Relaxed structures from a DFT study of Mo(cyclo[CCHCHCHCHCH]) adsorbed on Mo/Si-terminated tetragonal MoSi2(110)

They can include metastable forms and reference structures, such as a clean host or a free molecule. Learned potentials proposed many of the starting structures, and made any amorphous part.

A slab (C6H5Mo29Si56), relaxed in rev-vdW-DF2 with the first 42 atoms held:
96
Lattice="12.0174 0 0 -6.0044 10.4182 0 0 0 25" pbc="T T F"
Si 10.746 0.245 6
Mo 8.155 0.744 6
Si 5.564 1.243 6
Si 3.021 1.733 6
Mo 0.43 2.232 6
Si 9.857 2.732 6
Si 7.314 3.222 6
Mo 4.723 3.721 6
Si 2.132 4.22 6
Si -0.411 4.71 6
Mo -3.002 5.209 6
Si 6.424 5.708 6
Si 3.881 6.198 6
Mo 1.29 6.697 6
Si -1.301 7.197 6
Si -3.844 7.686 6
Mo 5.583 8.186 6
Si 2.992 8.685 6
Si 0.449 9.175 6
Mo -2.142 9.674 6
Si -4.733 10.173 6
Mo 0 0 8.274
Si 9.426 0.499 8.274
Si 6.884 0.989 8.274
Mo 4.293 1.488 8.274
Si 1.702 1.988 8.274
Si -0.841 2.477 8.274
Mo 8.585 2.977 8.274
Si 5.994 3.476 8.274
Si 3.451 3.966 8.274
Mo 0.86 4.465 8.274
Si -1.731 4.964 8.274
Si 7.744 5.454 8.274
Mo 5.153 5.953 8.274
Si 2.562 6.452 8.274
Si 0.019 6.942 8.274
Mo -2.572 7.441 8.274
Si 6.854 7.941 8.274
Si 4.312 8.431 8.274
Mo 1.721 8.93 8.274
Si -0.871 9.429 8.274
Si -3.413 9.919 8.274
Mo 8.161 0.74 10.529
Mo 0.429 2.234 10.52
Mo -3.002 5.218 10.513
Mo 1.289 6.681 10.502
Mo 5.584 8.204 10.498
Mo -2.142 9.691 10.532
Si 10.741 0.254 10.578
Si 5.565 1.252 10.587
Si 3.024 1.736 10.592
Si 9.853 2.737 10.559
Si 7.306 3.226 10.597
Mo 4.723 3.705 10.555
Si 2.133 4.213 10.57
Si -0.421 4.706 10.574
Si 6.428 5.723 10.555
Si 3.878 6.208 10.551
Si -1.302 7.184 10.559
Si -3.847 7.698 10.555
Si 3.002 8.677 10.556
Si 0.449 9.148 10.55
Si -4.732 10.177 10.57
Mo 0.007 0.028 12.718
Si 6.862 0.749 12.74
Mo 0.851 4.441 12.715
Mo 5.141 6.021 12.691
Mo -2.581 7.444 12.7
Mo 1.74 8.854 12.695
Si 1.694 1.972 12.826
Si -0.856 2.494 12.824
Mo 8.527 2.975 12.767
Si 3.454 3.997 12.837
Si 7.771 5.507 12.843
Si 2.544 6.397 12.81
Si 0.041 6.916 12.815
Si 6.832 7.97 12.799
Si 4.337 8.489 12.813
Si -0.906 9.344 12.8
Si -3.386 9.941 12.85
Si 9.396 0.506 12.918
Mo 4.34 1.458 12.89
Si 5.985 3.702 12.905
Si -1.781 4.948 12.859
Mo 6.855 2.211 14.637
C 4.758 1.559 15.062
H -0.536 9.907 15.335
H 4.218 3.668 15.409
C 5.585 0.526 15.662
C 4.882 2.855 15.706
C 6.616 0.816 16.572
C 5.922 3.157 16.61
H 7.29 0.018 16.891
C 6.864 2.157 16.975
H 6.048 4.182 16.962
H 7.714 2.398 17.613

A slab (C6H5Mo29Si56), relaxed in rev-vdW-DF2 with the first 42 atoms held:
96
Lattice="12.0174 0 0 -6.0044 10.4182 0 0 0 25" pbc="T T F"
Si 10.746 0.245 6
Mo 8.155 0.744 6
Si 5.564 1.243 6
Si 3.021 1.733 6
Mo 0.43 2.232 6
Si 9.857 2.732 6
Si 7.314 3.222 6
Mo 4.723 3.721 6
Si 2.132 4.22 6
Si -0.411 4.71 6
Mo -3.002 5.209 6
Si 6.424 5.708 6
Si 3.881 6.198 6
Mo 1.29 6.697 6
Si -1.301 7.197 6
Si -3.844 7.686 6
Mo 5.583 8.186 6
Si 2.992 8.685 6
Si 0.449 9.175 6
Mo -2.142 9.674 6
Si -4.733 10.173 6
Mo 0 0 8.274
Si 9.426 0.499 8.274
Si 6.884 0.989 8.274
Mo 4.293 1.488 8.274
Si 1.702 1.988 8.274
Si -0.841 2.477 8.274
Mo 8.585 2.977 8.274
Si 5.994 3.476 8.274
Si 3.451 3.966 8.274
Mo 0.86 4.465 8.274
Si -1.731 4.964 8.274
Si 7.744 5.454 8.274
Mo 5.153 5.953 8.274
Si 2.562 6.452 8.274
Si 0.019 6.942 8.274
Mo -2.572 7.441 8.274
Si 6.854 7.941 8.274
Si 4.312 8.431 8.274
Mo 1.721 8.93 8.274
Si -0.871 9.429 8.274
Si -3.413 9.919 8.274
Mo 8.145 0.751 10.526
Mo 4.726 3.722 10.536
Mo -2.997 5.211 10.511
Mo 1.29 6.691 10.523
Mo 5.578 8.178 10.497
Mo -2.14 9.669 10.512
Si -4.735 10.143 10.546
Si 10.727 0.246 10.56
Si 5.565 1.24 10.568
Si 3.04 1.739 10.554
Mo 0.417 2.245 10.553
Si 9.859 2.737 10.578
Si 7.315 3.224 10.577
Si 2.15 4.22 10.579
Si -0.402 4.705 10.593
Si 6.435 5.71 10.554
Si 3.878 6.211 10.559
Si -1.289 7.199 10.563
Si -3.842 7.679 10.565
Si 2.988 8.695 10.565
Si 0.442 9.176 10.567
Si 1.661 1.698 12.651
Mo 8.601 2.995 12.721
Mo 5.179 5.981 12.691
Mo -2.55 7.438 12.71
Mo 1.701 8.938 12.712
Mo 5.969 10.338 12.681
Si 9.397 0.501 12.848
Si 6.882 0.999 12.847
Mo 4.236 1.527 12.773
Mo 0.898 4.447 12.83
Si -1.757 4.982 12.789
Si 7.759 5.46 12.815
Si 2.547 6.517 12.837
Si 0.051 6.897 12.825
Si 6.848 7.943 12.802
Si 4.304 8.39 12.813
Si -0.883 9.468 12.838
Si 6.001 3.488 12.872
Si 3.527 4.137 12.87
Si -3.367 9.832 12.874
Si -0.894 2.419 13.059
Mo 2.573 2.672 14.586
C 0.222 3.072 14.612
C 0.47 4.457 15.044
H 0.235 0.965 15.323
H -0.361 5.134 15.303
C 0.671 1.96 15.459
C 1.715 4.548 15.841
H 2.199 5.523 15.948
C 1.515 2.22 16.583
C 2.075 3.513 16.73
H 1.787 1.411 17.263
H 2.87 3.675 17.462

A slab (C6H5Mo29Si56), relaxed in rev-vdW-DF2 with the first 42 atoms held:
96
Lattice="12.0174 0 0 -6.0044 10.4182 0 0 0 25" pbc="T T F"
Si 10.746 0.245 6
Mo 8.155 0.744 6
Si 5.564 1.243 6
Si 3.021 1.733 6
Mo 0.43 2.232 6
Si 9.857 2.732 6
Si 7.314 3.222 6
Mo 4.723 3.721 6
Si 2.132 4.22 6
Si -0.411 4.71 6
Mo -3.002 5.209 6
Si 6.424 5.708 6
Si 3.881 6.198 6
Mo 1.29 6.697 6
Si -1.301 7.197 6
Si -3.844 7.686 6
Mo 5.583 8.186 6
Si 2.992 8.685 6
Si 0.449 9.175 6
Mo -2.142 9.674 6
Si -4.733 10.173 6
Mo 0 0 8.274
Si 9.426 0.499 8.274
Si 6.884 0.989 8.274
Mo 4.293 1.488 8.274
Si 1.702 1.988 8.274
Si -0.841 2.477 8.274
Mo 8.585 2.977 8.274
Si 5.994 3.476 8.274
Si 3.451 3.966 8.274
Mo 0.86 4.465 8.274
Si -1.731 4.964 8.274
Si 7.744 5.454 8.274
Mo 5.153 5.953 8.274
Si 2.562 6.452 8.274
Si 0.019 6.942 8.274
Mo -2.572 7.441 8.274
Si 6.854 7.941 8.274
Si 4.312 8.431 8.274
Mo 1.721 8.93 8.274
Si -0.871 9.429 8.274
Si -3.413 9.919 8.274
Mo 8.162 0.735 10.504
Mo 0.425 2.228 10.504
Si 7.327 3.212 10.541
Si 2.116 4.219 10.541
Mo -3.001 5.211 10.516
Mo 1.285 6.697 10.513
Mo 5.579 8.165 10.526
Mo -2.141 9.681 10.525
Si 10.748 0.237 10.563
Si 5.574 1.249 10.578
Si 3.015 1.743 10.578
Si 9.872 2.721 10.551
Mo 4.726 3.734 10.552
Si -0.431 4.713 10.554
Si 6.421 5.705 10.592
Si 3.882 6.195 10.59
Si -1.302 7.204 10.577
Si -3.849 7.692 10.576
Si 2.998 8.679 10.57
Si 0.445 9.178 10.578
Si -4.725 10.171 10.572
Mo 8.614 2.948 12.682
Mo 0.822 4.457 12.683
Mo -2.577 7.462 12.724
Mo 1.726 8.927 12.716
Mo 6.015 10.393 12.707
Si 9.415 0.487 12.814
Si 6.931 0.962 12.85
Mo 4.304 1.543 12.788
Si -0.806 2.454 12.831
Si 6.155 3.429 12.815
Si 3.281 3.981 12.812
Si 7.806 5.448 12.807
Si 2.501 6.465 12.801
Si 0.041 6.931 12.837
Si 6.806 7.938 12.836
Si 4.354 8.411 12.839
Si 1.649 1.978 12.86
Si -1.78 4.969 12.86
Mo 5.141 5.904 12.894
Si -0.909 9.462 12.86
Si -3.365 9.935 12.859
Mo 4.643 3.32 14.722
C 5.062 5.498 15.052
H 7.191 4.991 15.344
H 2.896 5.821 15.339
C 6.168 4.796 15.678
C 3.771 5.259 15.674
C 5.975 3.783 16.638
C 3.571 4.248 16.635
H 6.83 3.203 16.99
H 2.561 4.031 16.987
C 4.66 3.436 17.055
H 4.498 2.599 17.734
